Relaxed structures: Fm-3m LaS(100) on Cmcm YGe3(001)

5 cells of LaS(100) on 2 of YGe3(001), with [011] along [100]; the film is strained by +1.5% and −3.6% in the plane and +0.5% along its normal. The learned potential PET-MAD placed the film on the substrate, for up to three pairs of terminations. DFT then relaxed up to 6 Å on each side of the interface, with the rest of the substrate held and the rest of the film rigid, and the same atoms of each slab alone.

The interface (36 Ge, 20 La, 20 S and 12 Y atoms), relaxed in r2SCAN+rVV10:
88
Lattice="3.9983 0 0 0 21.0452 0 0 0 35.84" pbc="T T F"
Ge 1.998 0.544 6.94
Ge 3.998 11.066 6.94
Y 2.003 8.862 7.118
Y 0.004 19.385 7.118
Ge 0.007 6.667 7.215
Ge 2.006 17.189 7.215
Ge 0.003 4.26 7.365
Ge 2.003 14.782 7.365
Y 3.997 1.758 8.95
Ge 2.009 6.469 8.945
Y 1.998 12.28 8.95
Ge 0.009 16.992 8.945
Ge 1.997 3.996 9.103
Ge 0.003 9.811 9.071
Ge 3.996 14.519 9.103
Ge 2.002 20.334 9.071
Ge 1.999 0.793 11.032
Y 2.002 8.763 11.018
Ge 0 11.316 11.032
Y 0.003 19.285 11.018
Ge 0.007 4.051 11.077
Ge 2.006 14.574 11.077
Ge 3.998 6.522 11.175
Ge 1.999 17.045 11.175
Ge 2.001 4.033 12.95
Ge 2.001 6.476 12.925
Ge 0.003 9.665 12.916
Y 2.002 12.286 12.938
Ge 0.002 17.021 12.924
Y 0.001 1.773 12.971
Ge 0.003 14.574 13.006
Ge 2.001 20.253 13.032
Ge 0.005 11.198 14.82
Y 2.003 8.735 14.937
Ge 2 0.806 14.981
Ge 0.004 4.113 14.958
Ge 2.007 14.567 15.047
Y 0.002 19.301 15.057
Ge 0.002 6.574 15.293
Ge 2 17.059 15.324
Ge 2.002 4.072 16.631
Y 2.008 12.129 16.652
Ge 0.007 9.903 16.939
Ge 3.998 16.836 16.948
Y 0.001 1.897 16.976
Ge 2 6.574 16.99
Ge 0.01 14.343 16.952
Ge 2 20.603 17.091
La 1.996 9.07 19.191
La 1.995 17.581 19.157
La 1.998 4.897 19.629
S 3.997 2.688 19.831
La 1.987 13.473 19.946
La 1.997 0.538 19.973
S 3.996 7.048 20.038
S 3.985 11.315 20.09
S 3.995 19.482 20.124
S 3.989 15.554 20.169
S 1.996 4.907 22.759
S 1.994 9.119 22.792
S 1.993 13.351 22.847
S 1.995 0.694 22.895
La 3.995 2.797 22.861
La 3.994 7.02 22.916
La 3.992 11.215 22.949
S 1.994 17.549 22.862
La 3.993 15.483 23.003
La 3.994 19.625 22.976
La 1.995 0.707 25.843
S 3.993 2.812 25.837
La 1.995 4.917 25.843
S 3.993 7.021 25.837
La 1.995 9.126 25.843
S 3.993 11.23 25.837
La 1.995 13.335 25.843
S 3.993 15.439 25.837
La 1.995 17.544 25.843
S 3.993 19.648 25.837
La 3.994 2.813 28.655
La 3.994 7.022 28.655
La 3.994 11.231 28.655
La 3.994 15.44 28.655
La 3.994 19.649 28.655
S 1.996 0.708 28.907
S 1.996 4.917 28.907
S 1.996 9.127 28.907
S 1.996 13.336 28.907
S 1.996 17.545 28.907

The strained slab of Fm-3m LaS(100) alone (20 La and 20 S atoms), relaxed in r2SCAN+rVV10:
40
Lattice="3.9983 0 0 0 21.0452 0 0 0 22.4" pbc="T T F"
S 3.998 2.837 6.687
S 3.998 7.046 6.686
S 3.998 11.255 6.686
S 3.998 15.464 6.687
S 3.997 19.673 6.687
La 1.999 0.733 6.946
La 1.998 4.941 6.946
La 1.998 9.15 6.946
La 1.999 13.36 6.946
La 1.999 17.569 6.946
La 3.997 2.835 9.724
La 3.997 7.044 9.724
La 3.997 11.253 9.723
La 3.997 15.462 9.724
La 3.997 19.671 9.724
S 1.998 0.731 9.757
S 1.998 4.94 9.757
S 1.998 9.149 9.757
S 1.998 13.358 9.757
S 1.998 17.567 9.756
La 1.999 0.728 12.665
S 3.997 2.832 12.659
La 1.999 4.937 12.665
S 3.997 7.041 12.659
La 1.999 9.146 12.665
S 3.997 11.251 12.659
La 1.999 13.355 12.665
S 3.997 15.46 12.659
La 1.999 17.564 12.665
S 3.997 19.669 12.659
La 3.997 2.833 15.477
La 3.997 7.043 15.477
La 3.997 11.252 15.477
La 3.997 15.461 15.477
La 3.997 19.67 15.477
S 2 0.729 15.729
S 2 4.938 15.729
S 2 9.147 15.729
S 2 13.356 15.729
S 2 17.565 15.729
